Relaxed structures: amorphous SiO2/HfO2 with an oxide layer of 75% Rb and 25% Ba

Each slab has the added oxide between SiO2 below and HfO2 above. Learned potentials melted, quenched and relaxed it. DFT then relaxed only its middle, for up to 12 steps.

A slab (Ba2Hf24O101Rb6Si24), relaxed in r2SCAN:
157
Lattice="10.5 0 0 0 10.5 0 0 0 30" pbc="T T F"
O 0.84 8.941 5.436
O 9.098 7.178 5.678
O 3.725 9.862 5.699
O 5.346 7.885 5.755
O 8.989 4.465 5.94
O 6.382 10.398 5.89
O 1.665 0.791 6.003
O 8.192 1.866 6.095
O 4.191 5.452 6.131
Si 2.143 9.735 6.14
O 2.261 3.598 6.167
O 6.791 5.821 6.156
Si 9.937 8.491 6.215
Si 5.168 9.394 6.323
O 8.937 9.77 6.304
Si 8.383 5.905 6.425
Si 7.77 0.373 6.604
Si 5.375 6.476 6.553
Si 1.586 2.216 6.765
Si 9.028 3.075 6.792
O 0.037 2.566 6.971
Si 2.922 4.879 6.959
O 1.899 6.135 7.198
O 2.336 8.826 7.501
O 10.449 7.977 7.669
O 8.534 5.994 8.05
Si 1.474 7.513 7.978
O 5.347 9.317 7.951
O 7.542 0.557 8.199
O 2.355 1.893 8.151
O 5.153 6.781 8.15
O 8.458 3.424 8.29
O 3.437 4.273 8.39
Si 5.214 8.133 9.066
Si 2.932 2.97 9.205
Si 8.52 4.809 9.16
Si 8.664 0.278 9.526
O 1.381 7.571 9.592
O 9.835 9.593 9.556
O 9.964 4.458 9.819
O 9.575 1.632 9.874
O 6.614 8.143 9.856
O 1.517 3.108 10.069
O 4.035 8.465 10.111
O 4.056 2.555 10.252
Si 10.43 2.986 10.353
O 7.624 5.408 10.383
Si 0.119 8.355 10.358
O 9.615 7.106 10.61
O 7.757 10.276 10.806
Si 6.935 8.921 11.248
O 3.491 0.331 11.42
Si 8.426 6.409 11.447
Si 4.025 9.321 11.542
Si 3.954 1.892 11.806
Rb 1.891 5.441 11.757
O 0.705 8.883 11.75
O 10.183 3.117 11.943
O 5.588 9.305 12.019
O 7.659 7.711 12.099
O 5.477 1.747 12.344
O 8.922 5.421 12.624
O 3.166 8.469 12.587
O 2.996 2.739 12.732
O 7.645 3.062 12.691
Rb 9.828 0.476 12.791
Si 9.055 3.796 12.963
Si 1.603 8.593 13.204
Si 6.677 1.909 13.438
O 1.273 7.15 13.765
O 7.487 0.63 13.878
O 1.438 9.884 14.117
O 9.655 3.611 14.402
Rb 4.159 4.816 14.682
O 6.103 2.671 14.772
Ba 1.438 2.133 15.135
Rb 10.096 6.19 15.564
O 3.749 2.238 15.903
Rb 3.548 9.75 16.087
Si 5.299 2.357 16.229
Rb 8.277 9.694 16.191
Ba 8.532 2.823 16.566
O 5.937 0.993 16.885
O 5.775 3.774 16.941
O 0.396 3.961 16.901
O 10.398 0.97 17
O 9.914 6.073 18.639
O 1.899 9.338 18.644
Hf 0.609 0.492 18.743
Hf 0.744 4.333 18.738
O 7.141 5.941 18.717
O 1.938 6.034 18.702
O 4.66 5.963 18.698
O 9.865 9.204 18.657
O 4.646 9.329 18.654
O 7.13 9.332 18.726
O 1.642 2.357 18.829
O 4.582 2.365 18.799
O 7.171 2.386 18.799
Hf 5.784 0.642 18.984
Hf 5.75 4.158 18.977
Hf 5.799 7.638 19.186
Hf 0.569 7.652 19.213
O 9.55 3.91 19.834
O 9.567 0.801 20.034
Hf 3.13 2.37 20.247
Hf 8.496 5.859 20.164
Hf 8.486 9.388 20.205
Hf 3.256 5.884 20.269
Hf 3.228 9.424 20.253
Hf 8.354 2.385 20.357
O 4.354 0.604 20.475
O 4.34 4.154 20.464
O 9.607 7.625 20.611
O 4.379 7.66 20.592
O 1.837 0.559 20.694
O 7.089 0.595 20.704
O 1.845 4.209 20.682
O 7.111 4.182 20.707
O 7.115 7.634 20.714
O 1.857 7.67 20.756
O 2.998 2.387 22.39
O 8.247 2.398 22.382
O 3 5.893 22.389
O 8.25 5.884 22.382
O 2.996 9.389 22.39
O 8.244 9.386 22.381
O 0.472 2.392 22.576
O 5.72 2.392 22.577
O 0.475 5.892 22.581
O 5.723 5.89 22.575
O 0.47 9.392 22.576
O 5.719 9.392 22.577
Hf 1.589 0.641 22.872
Hf 6.836 0.641 22.865
Hf 1.592 4.141 22.872
Hf 6.843 4.141 22.867
Hf 1.591 7.642 22.874
Hf 6.839 7.641 22.864
Hf 4.258 2.389 23.972
Hf 9.505 2.39 23.966
Hf 4.26 5.889 23.97
Hf 9.504 5.888 23.968
Hf 4.254 9.389 23.973
Hf 9.503 9.389 23.965
O 2.963 0.639 24.344
O 8.213 0.642 24.33
O 2.969 4.142 24.342
O 8.216 4.143 24.343
O 2.966 7.642 24.346
O 8.214 7.638 24.334
O 0.153 0.64 24.394
O 5.406 0.641 24.397
O 0.157 4.139 24.396
O 5.41 4.14 24.395
O 0.155 7.642 24.398
O 5.408 7.639 24.393

A slab (Ba2Hf24O101Rb6Si24), relaxed in r2SCAN:
157
Lattice="10.5 0 0 0 10.5 0 0 0 30" pbc="T T F"
O 9.739 0.756 5.457
O 1.187 9.284 5.587
O 9.006 8.667 5.785
O 8.738 3.546 5.884
O 8.251 6.157 5.869
Si 10.173 9.781 6.043
O 2.245 6.961 6.244
O 3.973 8.956 6.186
O 6.047 0.08 6.302
Si 9.345 2.083 6.368
O 5.645 2.652 6.394
O 3.972 4.904 6.393
O 6.487 8.022 6.455
Si 2.411 8.58 6.459
Si 8.047 7.609 6.582
Si 8.325 4.835 6.806
O 3.032 2.526 6.912
Si 5.438 9.182 6.862
O 0.265 2.458 7.034
Si 4.377 3.445 7.025
Si 6.451 1.424 7.106
O 8.058 1.578 7.228
Si 2.793 5.747 7.172
O 1.712 4.614 7.644
Si 1.647 2.975 7.666
O 6.914 4.845 7.652
O 10.213 9.863 7.664
O 9.506 5.06 7.918
O 2.159 9.079 7.995
O 8.411 7.379 8.191
O 3.34 6.514 8.485
O 5.422 9.258 8.505
O 5.941 1.275 8.639
O 4.755 3.789 8.586
O 0.404 7.352 8.588
Si 0.667 8.96 8.608
Si 9.608 6.411 8.817
Si 6.05 4.673 9.034
O 1.731 2.239 9.095
Si 6.347 10.326 9.346
O 7.847 9.933 9.363
O 5.457 6.036 9.787
Si 3.881 6.553 10.026
O 6.948 3.898 10.138
O 0.325 9.357 10.131
O 10.303 3.506 10.388
O 9.459 6.033 10.354
Si 1.094 2.546 10.555
O 3.657 7.978 10.835
O 5.732 10.353 10.835
Rb 4.421 2.161 10.947
O 3.097 5.489 10.947
Ba 8.248 8.262 11.064
O 0.898 1.144 11.264
Si 9.904 4.774 11.327
O 8.115 1.916 11.55
O 2.12 3.248 11.54
Si 0.494 10.134 11.549
Si 7.362 3.373 11.685
O 8.558 4.469 12.15
O 0.682 5.276 12.149
Si 2.268 4.765 12.175
Si 3.209 8.619 12.317
O 1.72 9.338 12.26
O 9.552 10.228 12.317
Si 5.819 9.769 12.353
O 6.279 8.268 12.47
O 6.138 3.38 12.659
O 4.223 9.851 12.77
Si 8.407 0.977 12.879
O 6.948 0.177 13.124
Rb 5.663 5.902 13.372
O 3.271 7.438 13.396
O 2.967 4.654 13.549
O 8.943 1.737 14.107
Rb 1.39 1.119 14.541
O 0.935 7.013 14.739
Si 2.532 7.234 14.913
Rb 9.276 4.656 15.148
Ba 4.31 3.8 15.48
O 2.519 8.756 15.529
Rb 5.408 8.539 15.809
O 6.474 5.556 15.961
O 3.327 6.277 15.974
O 10.265 10.22 16.072
Hf 0.584 8.41 16.289
O 3.438 1.627 16.357
Rb 6.819 0.96 16.684
O 9.657 7.04 16.688
O 4.671 4.594 17.917
O 8.366 4.639 17.916
Hf 6.522 5.735 17.857
O 1.413 7.292 17.879
O 1.417 9.783 17.921
O 8.428 9.772 17.925
Hf 10.074 0.439 18.007
Hf 2.967 0.767 18.024
O 1.34 4.806 18.002
O 4.608 10.045 17.953
Hf 3.112 6.097 18.198
O 5.063 7.191 18.226
O 1.101 1.847 18.33
O 8.976 2.021 18.334
Hf 9.953 6.037 18.329
O 7.859 7.019 18.699
O 6.426 2.343 19.111
O 3.315 2.241 19.374
Hf 8.166 3.354 19.463
Hf 1.452 3.452 19.458
Hf 8.373 8.708 19.536
Hf 4.728 8.809 19.471
Hf 4.898 3.432 19.575
Hf 1.388 8.57 19.578
O 3.076 7.431 19.722
O 10.154 7.426 19.75
O 10.148 10 19.942
O 10.081 4.409 19.956
O 3.062 4.76 19.962
O 6.54 4.769 19.977
O 6.557 9.519 20.028
O 3.018 9.964 20.027
O 1.306 3.484 21.656
O 4.831 3.485 21.659
O 8.319 3.482 21.662
O 1.321 8.735 21.654
O 4.841 8.736 21.652
O 8.331 8.734 21.657
O 1.322 0.762 21.848
O 4.827 0.764 21.846
O 8.325 0.764 21.854
O 1.323 6.01 21.854
O 4.829 6.011 21.855
O 8.325 6.013 21.86
Hf 3.074 4.904 22.139
Hf 6.577 4.898 22.148
Hf 10.071 4.898 22.145
Hf 6.577 10.149 22.136
Hf 10.073 10.148 22.138
Hf 3.075 10.153 22.132
Hf 1.318 2.236 23.239
Hf 4.823 2.235 23.24
Hf 8.321 2.236 23.247
Hf 1.327 7.487 23.241
Hf 4.832 7.489 23.24
Hf 8.329 7.489 23.247
O 3.066 3.534 23.606
O 6.571 3.532 23.625
O 10.065 3.532 23.623
O 3.082 8.787 23.604
O 6.582 8.786 23.615
O 10.078 8.785 23.617
O 3.072 1.095 23.657
O 6.569 1.089 23.663
O 10.074 1.089 23.665
O 3.078 6.348 23.663
O 6.576 6.344 23.672
O 10.08 6.342 23.669

A slab (Ba2Hf24O101Rb6Si24), relaxed in r2SCAN:
157
Lattice="10.5 0 0 0 10.5 0 0 0 29" pbc="T T F"
O 0.157 7.94 5.144
O 8.508 2.124 5.176
O 2.84 7.321 5.226
O 8 7.351 5.187
O 0.565 1.267 5.331
O 2.162 9.77 5.34
O 5.884 2.443 5.416
O 5.411 6.386 5.391
O 3.276 1.653 5.547
O 7.429 4.682 5.544
O 9.048 9.944 5.542
Si 1.643 8.293 5.723
Si 9.534 1 5.809
Si 7.337 3.072 5.85
Si 9.2 8.319 5.793
Si 6.974 6.236 5.863
Si 1.981 0.748 5.956
Si 3.934 6.487 6.085
O 3.195 5.057 6.31
Si 4.66 1.943 6.365
O 4.979 0.571 7.181
O 1.437 8.235 7.32
O 9.583 1.3 7.412
O 9.196 7.953 7.396
O 7.467 2.858 7.458
O 4.41 3.12 7.455
O 7.012 6.582 7.464
O 4.149 7.168 7.527
O 1.915 0.639 7.601
Si 3.121 4.091 7.598
O 1.792 3.168 7.73
O 7.395 0.229 8.028
Si 8.22 1.629 8.216
Si 5.835 0.018 8.434
Si 8.152 7.243 8.424
Si 1.863 1.843 8.693
O 3.009 5 8.901
Si 1.52 8.101 8.921
O 5.486 8.997 8.864
Si 4.442 7.736 8.991
O 8.525 6.127 9.54
O 1.148 6.63 9.507
O 3.03 8.395 9.488
O 8.167 8.578 9.491
O 0.412 9.105 9.518
O 5.591 1.103 9.623
O 0.625 1.531 9.688
O 3.131 1.95 9.687
O 8.53 2.024 9.732
O 5.048 6.6 9.984
Si 1.969 5.363 10.097
O 4.929 3.791 10.292
Si 9.526 8.974 10.344
Si 4.592 2.157 10.453
Si 9.801 1.49 10.589
O 0.914 4.248 10.562
Si 4.643 5.276 10.949
O 9.397 10.454 11.051
Si 8.674 6.418 11.176
O 3.051 5.59 11.283
O 9.676 7.728 11.383
O 9.96 2.481 11.85
O 9.231 5.041 11.782
Rb 5.955 9.507 11.829
O 7.335 6.859 11.924
O 4.666 1.697 11.95
Si 0.028 4.064 11.955
O 5.387 5.279 12.361
Rb 2.239 1.902 13.046
Si 6.379 6.343 13.232
O 0.771 4.295 13.298
Rb 6.905 2.778 13.357
O 5.528 7.591 13.713
O 7.199 5.43 14.239
Rb 2.275 7.54 14.382
O 1.854 10.207 14.834
Rb 5.153 9.944 15.326
Ba 9.53 4.796 15.376
Rb 4.367 4.484 15.491
Ba 9.512 9.987 15.502
O 7.455 1.291 15.725
O 3.398 1.733 15.819
O 0.143 7.063 15.843
Si 1.994 0.894 15.895
O 0.591 1.755 15.888
O 2.02 0.491 17.513
O 2.324 5.835 17.542
O 5.489 0.631 17.634
Hf 7.31 1.737 17.639
O 5.547 3.139 17.61
O 9.108 3.186 17.616
O 8.858 5.894 17.631
O 9.196 0.628 17.67
O 5.56 5.899 17.677
O 2.147 8.33 17.739
O 5.551 8.392 17.727
O 8.986 8.449 17.681
Hf 0.353 7.134 17.779
O 2.075 3.068 17.855
Hf 0.277 1.931 18.043
Hf 3.872 1.875 17.984
Hf 3.851 7.059 18.208
Hf 7.275 7.089 18.166
Hf 5.615 4.436 19.226
Hf 2.086 4.539 19.207
Hf 9.016 4.499 19.205
O 0.333 5.618 19.182
Hf 2.04 9.713 19.241
Hf 5.561 9.812 19.214
Hf 9.098 9.781 19.24
O 7.327 0.376 19.274
O 3.748 0.404 19.409
O 0.387 0.44 19.474
O 7.32 3.151 19.597
O 3.845 5.652 19.601
O 7.282 5.69 19.586
O 0.305 8.392 19.62
O 3.903 3.13 19.656
O 0.249 3.172 19.695
O 3.821 8.393 19.727
O 7.313 8.392 19.709
O 2.07 4.288 21.355
O 5.567 4.295 21.352
O 9.069 4.289 21.35
O 2.071 9.537 21.354
O 5.569 9.544 21.35
O 9.066 9.54 21.351
O 2.068 1.759 21.547
O 5.568 1.767 21.545
O 9.069 1.762 21.547
O 2.068 7.009 21.548
O 9.069 7.012 21.541
O 5.568 7.017 21.551
Hf 0.319 2.876 21.836
Hf 3.817 2.88 21.836
Hf 7.319 2.88 21.833
Hf 0.319 8.126 21.833
Hf 3.817 8.129 21.838
Hf 7.319 8.13 21.834
Hf 2.068 0.29 22.938
Hf 5.568 0.294 22.935
Hf 9.067 0.291 22.936
Hf 2.068 5.54 22.94
Hf 5.568 5.543 22.939
Hf 9.068 5.542 22.933
O 0.318 4.246 23.307
O 3.819 4.247 23.311
O 7.319 4.248 23.307
O 0.317 9.496 23.305
O 3.819 9.498 23.311
O 7.318 9.498 23.309
O 0.318 1.437 23.365
O 3.817 1.439 23.362
O 7.317 1.441 23.36
O 0.315 6.688 23.362
O 3.816 6.689 23.366
O 7.321 6.691 23.361

A slab (Ba2Hf24O101Rb6Si24), relaxed in r2SCAN:
157
Lattice="10.5 0 0 0 10.5 0 0 0 30" pbc="T T F"
O 2.934 7.616 5.326
O 2.021 5.082 5.48
O 2.283 10.496 5.694
O 10.009 3.853 5.845
O 4.697 5.555 5.884
Si 3.159 6.142 6.01
O 1.854 2.555 6.099
O 7.084 4.106 6.101
Si 2.674 8.983 6.208
Si 1.091 3.98 6.278
O 6.705 0.15 6.458
Si 2.622 1.268 6.678
O 4.266 1.364 6.666
Si 8.585 3.684 6.691
O 9.384 10.019 6.655
Si 6.032 5.204 6.774
O 4.204 9.258 6.785
O 8.49 2.088 7.035
O 6.965 6.523 7.028
O 1.292 8.655 7.039
Si 5.177 0.056 7.065
Si 8.154 0.487 7.186
O 9.471 7.399 7.258
Si 10.236 8.835 7.451
O 2.877 6.383 7.597
O 1.141 4.42 7.844
O 8.774 4.814 7.872
Si 8.352 6.4 7.89
O 2.164 1.002 8.238
O 5.543 4.683 8.248
O 5.476 10.496 8.628
Si 2.068 5.465 8.661
O 8.065 0.122 8.764
O 10.206 9.215 9.031
O 10.304 1.283 9.398
O 3.275 4.835 9.548
O 8.145 6.596 9.476
O 1.156 6.444 9.569
Si 9.413 10.463 9.65
Si 1.424 1.296 9.714
Si 4.891 4.928 9.719
O 5.586 6.356 10.13
Si 5.12 0.194 10.184
O 1.53 2.821 10.295
O 4.138 1.45 10.545
Si 7.037 6.932 10.606
O 4.558 9.232 10.588
Rb 8.625 3.418 10.652
O 1.649 0.065 10.775
O 5.248 3.792 10.832
O 7.149 8.512 10.806
O 6.495 0.502 10.988
Si 1.595 6.753 11.116
O 3.188 7.027 11.184
O 8.999 10.307 11.192
Si 7.482 9.877 11.616
Si 4.401 2.634 11.715
O 0.91 8.106 11.726
Si 1.453 3.596 11.783
O 1.322 5.306 11.821
Si 4.083 8.24 11.764
O 7.381 6.204 12.016
Si 1.544 9.629 12.17
O 3.002 3.331 12.259
O 3.097 9.179 12.637
O 0.229 3.159 12.653
O 5.234 7.614 12.682
O 5.05 2.001 12.999
O 7.314 9.83 13.169
Si 6.364 6.585 13.31
O 1.056 10.361 13.446
O 5.811 5.271 13.95
Rb 9.691 5.613 14
O 7.264 7.47 14.335
Rb 7.301 2.642 14.475
Ba 3.633 0.524 14.604
Rb 3.128 5.066 14.645
Si 7.365 9.133 14.689
O 5.92 9.558 15.313
O 8.698 9.514 15.416
Rb 10.354 1.375 15.578
O 9.048 4.086 16.028
O 3.835 3.169 16.641
Ba 5.99 5.617 16.582
Rb 0.139 8.023 16.621
O 4.085 7.643 16.802
O 4.022 0.246 17.233
O 6.815 3.156 17.251
Hf 5.447 9.078 17.308
Hf 5.277 2.06 17.61
O 6.975 7.838 17.575
O 6.521 0.369 17.806
Hf 8.864 3.961 17.919
O 1.9 5.707 18.056
O 9.639 5.856 18.258
O 0.515 3.687 18.357
Hf 2.701 3.743 18.374
O 2.052 1.746 18.505
O 9.229 1.915 18.463
O 4.372 5.412 18.742
Hf 3.206 7.117 18.661
O 1.783 8.881 18.73
O 9.13 9.146 18.733
O 7.287 5.295 18.798
Hf 8.121 0.335 19.039
Hf 2.99 10.489 19.037
Hf 8.206 7.173 19.072
O 4.597 2.817 19.249
O 4.552 8.727 19.201
Hf 0.531 5.442 19.874
Hf 0.35 2.232 19.954
Hf 5.778 4.645 20.085
O 10.078 7.226 20.197
O 1.983 3.805 20.311
Hf 0.089 9.156 20.321
O 1.496 0.323 20.432
O 6.876 0.008 20.536
O 9.692 3.89 20.488
O 2.378 6.828 20.46
O 9.531 0.472 20.606
O 6.896 3.029 20.601
O 7.096 7.716 20.58
O 4.172 0.272 20.679
Hf 5.404 8.977 21.341
O 4.416 4.228 21.497
Hf 5.402 2.019 21.686
O 6.804 5.463 21.683
O 4.792 7.054 21.975
O 1.265 8.863 21.974
O 0.9 2.219 22.099
O 1.119 5.478 22.114
O 9.275 8.838 22.097
Hf 2.476 0.226 22.236
Hf 8.082 0.084 22.388
O 3.524 2.045 22.389
Hf 2.419 3.839 22.413
Hf 8.115 3.906 22.354
O 9.161 5.697 22.352
Hf 2.707 7.263 22.422
O 8.77 2.002 22.593
O 3.703 9.187 22.66
Hf 7.778 7.206 22.759
O 6.775 8.999 22.757
O 6.252 0.841 22.872
O 6.206 3.419 23.133
Hf 5.332 5.283 23.212
O 3.337 5.43 23.474
Hf 0.083 8.936 23.687
Hf 10.407 2.051 23.793
Hf 0.022 5.589 23.812
O 1.295 0.268 23.899
O 9.291 0.086 24.081
O 1.288 3.694 24.122
O 9.312 3.877 24.134
O 1.376 7.314 24.052
O 6.608 6.41 24.164
O 9.349 7.346 24.237

A slab (Ba2Hf24O101Rb6Si24), relaxed in r2SCAN:
157
Lattice="10.5 0 0 0 10.5 0 0 0 30" pbc="T T F"
O 0.076 7.246 5.372
O 2.615 6.814 5.548
O 7.717 6.801 5.902
O 5.443 2.107 6.039
O 3.907 4.44 5.953
O 1.752 9.341 6.014
O 6.523 4.466 6.09
Si 1.427 7.761 6.124
O 3.986 0.092 6.199
O 5.176 6.732 6.191
Si 9.23 7.217 6.302
Si 3.738 6.014 6.381
O 6.92 10.473 6.384
Si 5.208 3.607 6.516
O 9.103 8.836 6.487
Si 5.449 0.635 6.718
Si 6.545 5.991 6.658
Si 2.524 10.424 6.946
O 1.488 1.186 7.172
Si 8.323 10.082 7.155
O 9.539 5.99 7.346
O 9.348 0.839 7.357
O 10.342 3.313 7.386
O 1.266 7.563 7.741
Si 0.108 1.765 7.866
O 3.376 6.123 7.966
O 5.057 3.62 8.132
Si 10.142 4.735 8.166
O 5.37 0.556 8.338
O 6.45 5.825 8.308
O 2.964 9.984 8.465
O 7.96 9.428 8.582
Si 2.001 6.512 8.737
O 1.083 5.178 8.777
Si 5.653 4.68 9.196
Si 4.172 0.146 9.344
O 0.02 1.755 9.468
O 3.538 1.611 9.715
O 9.546 4.204 9.653
O 4.567 5.51 10.129
O 2.088 7.113 10.183
Si 8.383 9.841 10.162
O 6.289 3.724 10.335
Si 10.306 2.984 10.526
O 4.781 9.711 10.506
O 7.823 0.828 10.575
O 9.946 9.695 10.675
O 7.354 8.813 10.912
Si 2.638 2.002 11.005
O 1.397 3.121 11.028
O 1.963 0.573 11.336
Rb 8.303 6.211 11.473
Si 5.838 8.961 11.511
O 9.253 2.64 11.727
Si 5.467 3.39 11.746
Si 4.535 6.07 11.675
O 5.425 7.41 11.728
Si 1.677 7.071 11.773
Si 0.715 10.049 11.839
O 3.933 2.714 11.857
Si 7.976 1.617 12.006
O 1.526 8.658 12.086
O 0.454 6.245 12.316
O 3.101 6.387 12.341
O 6.59 2.438 12.408
O 5.293 4.846 12.474
O 5.875 9.777 12.897
O 0.192 0.226 13.118
O 8.1 0.592 13.229
O 7.96 8.414 13.878
Si 7.245 9.823 13.905
Rb 2.078 4.035 14.269
Rb 4.569 1.549 14.51
Ba 9.685 6.58 14.768
O 6.729 10.339 15.344
Ba 10.457 0.695 15.525
O 10.206 4.203 15.65
O 4.365 4.261 15.688
O 0.084 8.618 16.016
O 2.302 1.568 16.254
O 7.371 4.691 16.253
Rb 6.733 7.563 16.373
O 8.481 1.861 16.721
Rb 2.921 8.846 16.705
Hf 8.936 3.748 17.023
O 5.384 1.957 17.137
Hf 5.563 4.174 17.11
Hf 6.907 0.662 17.283
Si 9.932 8.457 17.498
O 9.396 6.882 17.583
O 8.681 9.467 17.803
Hf 3.264 1.907 17.873
O 5.296 6.003 18.014
O 6.123 9.516 18.165
Rb 2.053 5.849 18.332
O 3.591 0.112 18.537
O 0.643 8.848 18.541
O 4.062 3.717 18.57
O 10.261 4.285 18.646
O 7.566 4.036 18.872
O 7.419 1.018 19.255
Hf 8.906 5.867 19.423
O 2.123 2.335 19.564
O 3.857 7.805 19.622
O 7.364 7.301 19.681
Hf 7.435 9.519 19.722
Hf 5.457 6.627 19.799
O 10.388 6.874 20.116
Hf 3.916 9.655 20.188
Hf 0.411 3.343 20.374
O 9.469 2.069 20.484
Hf 7.561 2.715 20.463
Hf 0.388 8.699 20.541
Hf 3.913 3.397 20.555
O 5.556 2.334 20.671
O 5.308 4.962 20.816
O 9.197 9.617 20.802
O 2.143 4.5 20.946
O 5.779 9.71 20.895
O 2.081 9.763 20.93
O 9.117 4.578 20.955
O 0.414 6.313 22.54
O 3.897 6.313 22.541
O 7.407 6.307 22.538
O 0.41 1.065 22.559
O 3.901 1.065 22.558
O 7.407 1.061 22.556
O 7.408 3.778 22.742
O 0.411 9.037 22.742
O 3.907 9.038 22.742
O 7.409 9.033 22.735
O 0.409 3.783 22.752
O 3.909 3.784 22.752
Hf 2.158 4.901 23.03
Hf 5.659 4.895 23.026
Hf 9.159 4.894 23.026
Hf 2.159 10.156 23.039
Hf 5.659 10.151 23.034
Hf 9.16 10.15 23.035
Hf 0.408 2.313 24.146
Hf 3.908 2.314 24.145
Hf 7.409 2.312 24.142
Hf 0.411 7.561 24.126
Hf 3.907 7.562 24.127
Hf 7.409 7.559 24.121
O 2.158 1.018 24.521
O 5.659 1.015 24.512
O 9.158 1.013 24.514
O 2.157 6.268 24.505
O 5.657 6.266 24.492
O 9.16 6.263 24.494
O 2.159 3.463 24.565
O 5.662 3.46 24.564
O 9.155 3.459 24.563
O 2.159 8.71 24.558
O 5.661 8.706 24.553
O 9.157 8.704 24.551

A slab (Ba2Hf24O101Rb6Si24), relaxed in r2SCAN:
157
Lattice="10.5 0 0 0 10.5 0 0 0 30" pbc="T T F"
O 3.287 2.171 5.52
O 3.533 9.895 5.465
O 1.272 0.677 5.553
O 3.229 7.18 5.814
O 9.991 2.781 5.907
O 2.45 4.68 6.031
Si 2.821 0.724 6.067
O 5.011 3.895 6.208
O 9.232 0.253 6.256
Si 0.002 1.269 6.314
O 7.404 2.807 6.364
Si 3.462 3.5 6.427
Si 3.416 8.642 6.495
Si 2.376 6.126 6.725
Si 8.826 3.444 6.835
O 8.62 5.064 6.934
O 0.836 6.633 6.887
Si 6.089 3.212 7.212
O 1.993 8.897 7.291
O 4.726 8.61 7.428
O 7.237 9.408 7.382
O 6.768 6.92 7.628
Si 8.752 9.887 7.556
O 3.221 0.674 7.674
O 9.786 8.64 7.728
Si 0.744 7.982 7.817
O 0.48 1.343 7.874
O 5.498 1.942 8.034
O 3.233 3.182 8.027
Si 7.53 5.58 8.05
Si 6.188 8.374 8.046
O 3.021 6.167 8.24
O 6.457 4.384 8.263
O 9.069 2.975 8.377
Si 3.953 1.817 8.575
O 8.807 0.345 8.875
Si 9.789 1.639 8.934
O 8.326 5.747 9.427
O 0.831 7.687 9.434
O 6.262 8.676 9.643
Si 3.469 5.933 9.772
O 4.299 4.568 10.099
O 4.247 7.288 10.057
O 3.863 1.919 10.182
O 10.478 1.954 10.344
Si 5.128 8.4 10.835
Si 8.834 5.574 10.943
O 2.305 5.882 10.88
Si 0.128 8.079 10.886
O 10.363 9.624 11.018
Si 4.36 3.267 11.059
O 10.025 4.474 11.169
O 9.38 7.072 11.271
O 4.469 9.729 11.367
Rb 7.811 10.241 11.421
Si 9.979 2.885 11.634
O 5.859 2.996 11.557
O 8.367 2.546 11.68
Ba 1.941 0.462 11.85
O 7.619 5.057 11.907
O 5.894 7.513 12.019
O 1.148 7.783 12.168
O 3.294 3.198 12.301
Si 2.235 6.621 12.318
Si 7.212 3.512 12.368
O 0.332 2.4 12.86
O 3.51 7.417 12.974
O 4.607 5.178 13.09
Si 5.03 6.773 13.193
O 1.948 5.389 13.34
Si 3.219 4.319 13.539
Rb 5.516 0.788 13.872
O 7.148 3.274 13.915
O 5.713 6.994 14.6
O 3.166 3.842 15.018
Rb 9.417 4.61 15.166
O 3.572 0.974 15.607
Rb 2.87 6.802 15.813
Rb 5.652 4.077 15.98
O 4.948 9.2 15.955
Rb 10.317 10.201 16.029
Hf 6.499 7.918 16.301
Si 3.743 10.149 16.459
O 2.37 9.278 16.59
O 7.792 9.318 16.617
O 7.393 6.105 16.715
Ba 2.449 2.558 17.458
O 3.94 0.06 18.108
O 1.028 4.603 18.243
O 8.936 4.124 18.325
O 3.762 4.649 18.322
O 6.197 7.938 18.255
O 1.168 0.442 18.369
O 9.012 0.716 18.387
O 1.017 7.58 18.416
O 3.573 7.583 18.521
Hf 7.672 5.843 18.685
O 8.72 7.664 18.669
Hf 2.225 9.261 18.714
O 6.472 0.951 18.786
Hf 7.899 2.403 18.777
O 6.433 3.807 18.769
Hf 7.644 9.518 18.765
Hf 2.272 5.987 18.96
Hf 4.869 0.51 19.932
Hf 10.369 4.218 19.925
Hf 4.864 4.3 19.921
Hf 10.429 0.651 19.954
O 6.132 6.011 19.998
Hf 4.988 7.705 19.955
Hf 10.203 7.655 20.038
O 0.787 2.47 20.076
O 6.154 9.401 20.23
O 4.104 2.392 20.254
O 0.899 9.335 20.303
O 8.904 5.823 20.413
O 3.576 9.435 20.411
O 8.891 9.504 20.417
O 8.719 2.444 20.491
O 0.937 5.936 20.456
O 3.64 5.944 20.526
O 4.797 0.675 22.109
O 10.048 0.666 22.123
O 4.798 4.173 22.109
O 10.05 4.167 22.125
O 4.798 7.674 22.105
O 10.05 7.67 22.126
O 2.27 0.67 22.304
O 7.522 0.679 22.316
O 2.272 4.173 22.307
O 7.524 4.176 22.314
O 2.269 7.672 22.303
O 7.526 7.677 22.314
Hf 3.389 2.422 22.59
Hf 8.64 2.425 22.61
Hf 3.388 5.925 22.59
Hf 8.641 5.925 22.61
Hf 3.388 9.422 22.587
Hf 8.64 9.428 22.608
Hf 0.808 0.668 23.703
Hf 6.049 0.678 23.697
Hf 0.809 4.169 23.704
Hf 6.05 4.176 23.697
Hf 0.808 7.67 23.704
Hf 6.05 7.677 23.694
O 1.959 2.419 24.122
O 4.759 2.429 24.066
O 7.2 2.429 24.132
O 10.017 2.419 24.078
O 1.956 5.924 24.122
O 4.757 5.93 24.064
O 7.197 5.927 24.127
O 10.013 5.918 24.083
O 1.957 9.417 24.122
O 4.757 9.427 24.061
O 7.197 9.428 24.128
O 10.013 9.426 24.082
